Relaxed structures: Mg2CaBN3

Biaxial strain was applied to Mg2CaBN3 in the (0001) plane. Positive strain is tensile. Indices refer to the conventional cell of the ordered crystal (P63/mmc). The atoms and the rest of the lattice relaxed, so that the only stress is the imposed one.

Mg2CaBN3 (P63/mmc), relaxed in SOGGA (VASP):
{"group": "P6_3/mmc", "cell": {"a": 3.82, "c": 15.672}, "sites": [["B", "2a", 0, 0, 0], ["Ca", "2b", 0, 0, 0.25], ["Mg", "4f", "1/3", "2/3", 0.1206], ["N", "2c", "1/3", "2/3", 0.25], ["N", "4e", 0, 0, 0.0864]]}

Mg2CaBN3 (P63/mmc), relaxed in LAK (VASP):
{"group": "P6_3/mmc", "cell": {"a": 3.875, "c": 15.713}, "sites": [["B", "2a", 0, 0, 0], ["Ca", "2b", 0, 0, 0.25], ["Mg", "4f", "1/3", "2/3", 0.1217], ["N", "2c", "1/3", "2/3", 0.25], ["N", "4e", 0, 0, 0.0858]]}

Mg2CaBN3 (P63/mmc), relaxed in HSE06 (our DFT code):
{"group": "P6_3/mmc", "cell": {"a": 3.841, "c": 15.713}, "sites": [["B", "2a", 0, 0, 0], ["Ca", "2b", 0, 0, 0.25], ["Mg", "4f", "1/3", "2/3", 0.1217], ["N", "2c", "1/3", "2/3", 0.25], ["N", "4e", 0, 0, 0.0854]]}

Mg2CaBN3 (P63/mmc), relaxed in HSE12 (our DFT code):
{"group": "P6_3/mmc", "cell": {"a": 3.837, "c": 15.69}, "sites": [["B", "2a", 0, 0, 0], ["Ca", "2b", 0, 0, 0.25], ["Mg", "4f", "1/3", "2/3", 0.1218], ["N", "2c", "1/3", "2/3", 0.25], ["N", "4e", 0, 0, 0.0853]]}

Mg2CaBN3 (P63/mmc), relaxed in optB88-vdW (SIESTA):
{"group": "P6_3/mmc", "cell": {"a": 3.866, "c": 15.862}, "sites": [["B", "2a", 0, 0, 0], ["Ca", "2b", 0, 0, 0.25], ["Mg", "4f", "1/3", "2/3", 0.1205], ["N", "2c", "1/3", "2/3", 0.25], ["N", "4e", 0, 0, 0.0865]]}

Mg2CaBN3 (P63/mmc), -0.5% biaxial strain in the (0001) plane, relaxed in r2SCAN (our DFT code):
{"group": "P6_3/mmc", "cell": {"a": 3.822, "c": 15.723}, "sites": [["B", "2a", 0, 0, 0], ["Ca", "2b", 0, 0, 0.25], ["Mg", "4f", "1/3", "2/3", 0.1213], ["N", "2c", "1/3", "2/3", 0.25], ["N", "4e", 0, 0, 0.0855]]}

Mg2CaBN3 (P63/mmc), -0.5% biaxial strain in the (0001) plane, relaxed in PBEsol (our DFT code):
{"group": "P6_3/mmc", "cell": {"a": 3.807, "c": 15.703}, "sites": [["B", "2a", 0, 0, 0], ["Ca", "2b", 0, 0, 0.25], ["Mg", "4f", "1/3", "2/3", 0.1208], ["N", "2c", "1/3", "2/3", 0.25], ["N", "4e", 0, 0, 0.0861]]}

Mg2CaBN3 (P63/mmc), -0.5% biaxial strain in the (0001) plane, relaxed in LAK (VASP):
{"group": "P6_3/mmc", "cell": {"a": 3.855, "c": 15.733}, "sites": [["B", "2a", 0, 0, 0], ["Ca", "2b", 0, 0, 0.25], ["Mg", "4f", "1/3", "2/3", 0.1216], ["N", "2c", "1/3", "2/3", 0.25], ["N", "4e", 0, 0, 0.0857]]}

Mg2CaBN3 (P63/mmc), -0.5% biaxial strain in the (0001) plane, relaxed in HSE06 (our DFT code):
{"group": "P6_3/mmc", "cell": {"a": 3.822, "c": 15.736}, "sites": [["B", "2a", 0, 0, 0], ["Ca", "2b", 0, 0, 0.25], ["Mg", "4f", "1/3", "2/3", 0.1217], ["N", "2c", "1/3", "2/3", 0.25], ["N", "4e", 0, 0, 0.0852]]}

Mg2CaBN3 (P63/mmc), -0.5% biaxial strain in the (0001) plane, relaxed in optB88-vdW (SIESTA):
{"group": "P6_3/mmc", "cell": {"a": 3.847, "c": 15.886}, "sites": [["B", "2a", 0, 0, 0], ["Ca", "2b", 0, 0, 0.25], ["Mg", "4f", "1/3", "2/3", 0.1205], ["N", "2c", "1/3", "2/3", 0.25], ["N", "4e", 0, 0, 0.0864]]}

Mg2CaBN3 (P63/mmc), -1% biaxial strain in the (0001) plane, relaxed in r2SCAN (our DFT code):
{"group": "P6_3/mmc", "cell": {"a": 3.803, "c": 15.746}, "sites": [["B", "2a", 0, 0, 0], ["Ca", "2b", 0, 0, 0.25], ["Mg", "4f", "1/3", "2/3", 0.1213], ["N", "2c", "1/3", "2/3", 0.25], ["N", "4e", 0, 0, 0.0854]]}

Mg2CaBN3 (P63/mmc), -1% biaxial strain in the (0001) plane, relaxed in PBEsol (our DFT code):
{"group": "P6_3/mmc", "cell": {"a": 3.787, "c": 15.728}, "sites": [["B", "2a", 0, 0, 0], ["Ca", "2b", 0, 0, 0.25], ["Mg", "4f", "1/3", "2/3", 0.1209], ["N", "2c", "1/3", "2/3", 0.25], ["N", "4e", 0, 0, 0.0859]]}

Mg2CaBN3 (P63/mmc), -1% biaxial strain in the (0001) plane, relaxed in LAK (VASP):
{"group": "P6_3/mmc", "cell": {"a": 3.836, "c": 15.756}, "sites": [["B", "2a", 0, 0, 0], ["Ca", "2b", 0, 0, 0.25], ["Mg", "4f", "1/3", "2/3", 0.1216], ["N", "2c", "1/3", "2/3", 0.25], ["N", "4e", 0, 0, 0.0855]]}

Mg2CaBN3 (P63/mmc), -1% biaxial strain in the (0001) plane, relaxed in HSE06 (our DFT code):
{"group": "P6_3/mmc", "cell": {"a": 3.803, "c": 15.759}, "sites": [["B", "2a", 0, 0, 0], ["Ca", "2b", 0, 0, 0.25], ["Mg", "4f", "1/3", "2/3", 0.1217], ["N", "2c", "1/3", "2/3", 0.25], ["N", "4e", 0, 0, 0.0851]]}

Mg2CaBN3 (P63/mmc), -1% biaxial strain in the (0001) plane, relaxed in optB88-vdW (SIESTA):
{"group": "P6_3/mmc", "cell": {"a": 3.827, "c": 15.909}, "sites": [["B", "2a", 0, 0, 0], ["Ca", "2b", 0, 0, 0.25], ["Mg", "4f", "1/3", "2/3", 0.1206], ["N", "2c", "1/3", "2/3", 0.25], ["N", "4e", 0, 0, 0.0862]]}

Mg2CaBN3 (P63/mmc), -1.5% biaxial strain in the (0001) plane, relaxed in r2SCAN (our DFT code):
{"group": "P6_3/mmc", "cell": {"a": 3.784, "c": 15.769}, "sites": [["B", "2a", 0, 0, 0], ["Ca", "2b", 0, 0, 0.25], ["Mg", "4f", "1/3", "2/3", 0.1213], ["N", "2c", "1/3", "2/3", 0.25], ["N", "4e", 0, 0, 0.0852]]}

Mg2CaBN3 (P63/mmc), -1.5% biaxial strain in the (0001) plane, relaxed in PBEsol (our DFT code):
{"group": "P6_3/mmc", "cell": {"a": 3.768, "c": 15.754}, "sites": [["B", "2a", 0, 0, 0], ["Ca", "2b", 0, 0, 0.25], ["Mg", "4f", "1/3", "2/3", 0.1209], ["N", "2c", "1/3", "2/3", 0.25], ["N", "4e", 0, 0, 0.0857]]}

Mg2CaBN3 (P63/mmc), -1.5% biaxial strain in the (0001) plane, relaxed in SOGGA (VASP):
{"group": "P6_3/mmc", "cell": {"a": 3.762, "c": 15.747}, "sites": [["B", "2a", 0, 0, 0], ["Ca", "2b", 0, 0, 0.25], ["Mg", "4f", "1/3", "2/3", 0.1207], ["N", "2c", "1/3", "2/3", 0.25], ["N", "4e", 0, 0, 0.0859]]}

Mg2CaBN3 (P63/mmc), -1.5% biaxial strain in the (0001) plane, relaxed in LAK (VASP):
{"group": "P6_3/mmc", "cell": {"a": 3.817, "c": 15.779}, "sites": [["B", "2a", 0, 0, 0], ["Ca", "2b", 0, 0, 0.25], ["Mg", "4f", "1/3", "2/3", 0.1217], ["N", "2c", "1/3", "2/3", 0.25], ["N", "4e", 0, 0, 0.0854]]}

Mg2CaBN3 (P63/mmc), -1.5% biaxial strain in the (0001) plane, relaxed in HSE06 (our DFT code):
{"group": "P6_3/mmc", "cell": {"a": 3.784, "c": 15.783}, "sites": [["B", "2a", 0, 0, 0], ["Ca", "2b", 0, 0, 0.25], ["Mg", "4f", "1/3", "2/3", 0.1217], ["N", "2c", "1/3", "2/3", 0.25], ["N", "4e", 0, 0, 0.0849]]}

Mg2CaBN3 (P63/mmc), -1.5% biaxial strain in the (0001) plane, relaxed in HSE12 (our DFT code):
{"group": "P6_3/mmc", "cell": {"a": 3.779, "c": 15.76}, "sites": [["B", "2a", 0, 0, 0], ["Ca", "2b", 0, 0, 0.25], ["Mg", "4f", "1/3", "2/3", 0.1218], ["N", "2c", "1/3", "2/3", 0.25], ["N", "4e", 0, 0, 0.0849]]}

Mg2CaBN3 (P63/mmc), -1.5% biaxial strain in the (0001) plane, relaxed in optB88-vdW (SIESTA):
{"group": "P6_3/mmc", "cell": {"a": 3.808, "c": 15.935}, "sites": [["B", "2a", 0, 0, 0], ["Ca", "2b", 0, 0, 0.25], ["Mg", "4f", "1/3", "2/3", 0.1206], ["N", "2c", "1/3", "2/3", 0.25], ["N", "4e", 0, 0, 0.0861]]}

Mg2CaBN3 (P63/mmc), -1.5% biaxial strain in the (0001) plane, other dimensions held, relaxed in r2SCAN (our DFT code):
{"group": "P6_3/mmc", "cell": {"a": 3.784, "c": 15.701}, "sites": [["B", "2a", 0, 0, 0], ["Ca", "2b", 0, 0, 0.25], ["Mg", "4f", "1/3", "2/3", 0.1212], ["N", "2c", "1/3", "2/3", 0.25], ["N", "4e", 0, 0, 0.0855]]}

Mg2CaBN3 (P63/mmc), -1.5% biaxial strain in the (0001) plane, other dimensions held, relaxed in PBEsol (our DFT code):
{"group": "P6_3/mmc", "cell": {"a": 3.768, "c": 15.679}, "sites": [["B", "2a", 0, 0, 0], ["Ca", "2b", 0, 0, 0.25], ["Mg", "4f", "1/3", "2/3", 0.1207], ["N", "2c", "1/3", "2/3", 0.25], ["N", "4e", 0, 0, 0.0861]]}

Mg2CaBN3 (P63/mmc), -1.5% biaxial strain in the (0001) plane, other dimensions held, relaxed in LAK (VASP):
{"group": "P6_3/mmc", "cell": {"a": 3.817, "c": 15.714}, "sites": [["B", "2a", 0, 0, 0], ["Ca", "2b", 0, 0, 0.25], ["Mg", "4f", "1/3", "2/3", 0.1215], ["N", "2c", "1/3", "2/3", 0.25], ["N", "4e", 0, 0, 0.0856]]}

Mg2CaBN3 (P63/mmc), -1.5% biaxial strain in the (0001) plane, other dimensions held, relaxed in HSE06 (our DFT code):
{"group": "P6_3/mmc", "cell": {"a": 3.784, "c": 15.713}, "sites": [["B", "2a", 0, 0, 0], ["Ca", "2b", 0, 0, 0.25], ["Mg", "4f", "1/3", "2/3", 0.1216], ["N", "2c", "1/3", "2/3", 0.25], ["N", "4e", 0, 0, 0.0852]]}

Mg2CaBN3 (P63/mmc), -1.5% biaxial strain in the (0001) plane, other dimensions held, relaxed in optB88-vdW (SIESTA):
{"group": "P6_3/mmc", "cell": {"a": 3.808, "c": 15.862}, "sites": [["B", "2a", 0, 0, 0], ["Ca", "2b", 0, 0, 0.25], ["Mg", "4f", "1/3", "2/3", 0.1204], ["N", "2c", "1/3", "2/3", 0.25], ["N", "4e", 0, 0, 0.0864]]}
